Relaxed point defects in Cs3Ir2Br9 (P-3m1)

Each is one defect in a periodic cell, named by the atoms that it adds and removes. Nearby atoms may have rearranged, and its site needn't be the most stable one. Unless it was free, the lattice is the bulk crystal's, which may come from another functional.

One interstitial H atom (Br36Cs12HIr8, charge -1), loosely relaxed in r2SCAN+rVV10:
57
Lattice="-7.4113 0 9.1421 -7.4113 0 -9.1421 0 -12.8368 0" pbc="T T T"
Ir -7.522 -4.291 -7.677
Br -9.27 -5.276 -6.291
Br -7.533 -2.259 -6.334
Br -9.474 -11.698 -6.197
Br -5.794 -5.276 -6.209
Cs -7.394 -8.565 -6.006
Br -5.971 -12.006 -5.881
Cs -7.448 -4.175 -3.234
Cs -3.744 -10.712 -3.083
Cs -11.087 -10.637 -3.15
Br -5.464 -7.417 -3.129
Br -7.339 -10.438 -3
Br -9.055 -7.399 -3.043
Br -11.148 -4.165 -2.924
Br -3.861 -4.157 -2.851
Br -9.497 -1.081 -2.912
Br -5.517 -1.094 -2.818
Ir -7.271 -8.375 -1.683
Ir -11.219 -2.14 -1.472
Ir -3.789 -2.145 -1.459
Br -7.042 -6.135 -0.294
Br -1.678 -3.299 -0.298
Br -8.976 -9.329 -0.212
Br -9.069 -3.078 -0.204
Br -11.072 -12.78 -0.114
Br -12.85 -9.622 -0.145
Br -5.475 -9.515 -0.085
Cs -10.968 -6.455 -0.075
Cs -7.458 -12.658 -0.021
Cs -3.552 -6.44 -0.042
Cs -14.686 -0.052 0.02
Br -3.382 -0.017 0.016
Br -14.588 -6.528 0.064
Br -12.802 -3.43 0.1
Br -1.636 -9.705 0.243
Br -5.48 -2.898 0.326
H -10.428 -10.362 0.807
Ir -7.461 -4.264 1.449
Ir -3.747 -10.711 1.463
Ir -11.541 -10.954 1.703
Br -5.522 -11.715 2.826
Br -9.207 -5.351 2.786
Br -11.308 -8.843 2.927
Br -3.776 -8.691 2.87
Br -5.72 -5.306 2.851
Br -7.567 -2.302 2.939
Br -9.636 -11.838 2.984
Cs -7.512 -8.614 3.045
Cs -11.244 -2.161 3.107
Cs -3.731 -2.11 3.209
Cs -7.401 -4.38 5.95
Br -7.48 -10.63 6.241
Br -9.2 -7.584 6.232
Br -5.731 -7.62 6.209
Br -9.469 -1.195 6.199
Br -5.56 -1.168 6.262
Ir -7.472 -8.621 7.657

One interstitial H atom (Br36Cs12HIr8, atomic moments summing to 0.9 μB), loosely relaxed in r2SCAN+rVV10:
57
Lattice="-7.4113 0 9.1421 -7.4113 0 -9.1421 0 -12.8368 0" pbc="T T T"
Ir -7.538 -4.291 -7.693
Br -9.285 -5.27 -6.302
Br -7.553 -2.256 -6.348
Br -9.485 -11.694 -6.207
Br -5.804 -5.272 -6.221
Cs -7.433 -8.542 -6.049
Br -5.925 -11.966 -5.923
Cs -7.474 -4.15 -3.28
Br -5.466 -7.494 -3.167
Cs -11.113 -10.633 -3.136
Br -9.044 -7.45 -3.077
Cs -3.72 -10.734 -2.975
Br -7.355 -10.521 -3.001
Br -3.876 -4.185 -2.853
Br -11.174 -4.095 -2.929
Br -9.518 -1.017 -2.878
Br -5.534 -1.102 -2.811
Ir -7.254 -8.446 -1.724
Ir -3.796 -2.166 -1.469
Ir -11.241 -2.105 -1.476
Br -7.082 -6.145 -0.388
Br -1.667 -3.281 -0.319
Br -8.965 -9.284 -0.174
Br -9.058 -3.09 -0.24
Br -12.855 -9.621 -0.144
Cs -10.971 -6.395 -0.138
Cs -7.412 -12.667 0.009
Br -5.484 -9.383 -0.006
Br -14.584 -6.507 0.047
Cs -3.551 -6.406 -0.041
Cs -14.702 -0.062 0.009
Br -3.395 -0.067 0.046
Br -1.641 -9.732 0.215
Br -12.79 -3.369 0.152
Br -11.009 -0.095 0.159
Br -5.453 -2.948 0.32
H -10.414 -10.452 0.734
Ir -3.755 -10.726 1.434
Ir -7.459 -4.294 1.408
Ir -11.533 -10.883 1.747
Br -5.524 -11.71 2.822
Br -9.205 -5.376 2.753
Br -5.73 -5.342 2.821
Br -11.259 -8.768 2.863
Br -3.758 -8.713 2.86
Br -7.569 -2.339 2.902
Br -9.66 -11.773 3.085
Cs -7.452 -8.599 3.088
Cs -11.219 -2.212 3.185
Cs -3.745 -2.098 3.21
Cs -7.397 -4.369 5.92
Br -7.481 -10.619 6.243
Br -9.198 -7.581 6.24
Br -5.739 -7.607 6.213
Br -9.474 -1.204 6.193
Br -5.569 -1.112 6.272
Ir -7.481 -8.612 7.66
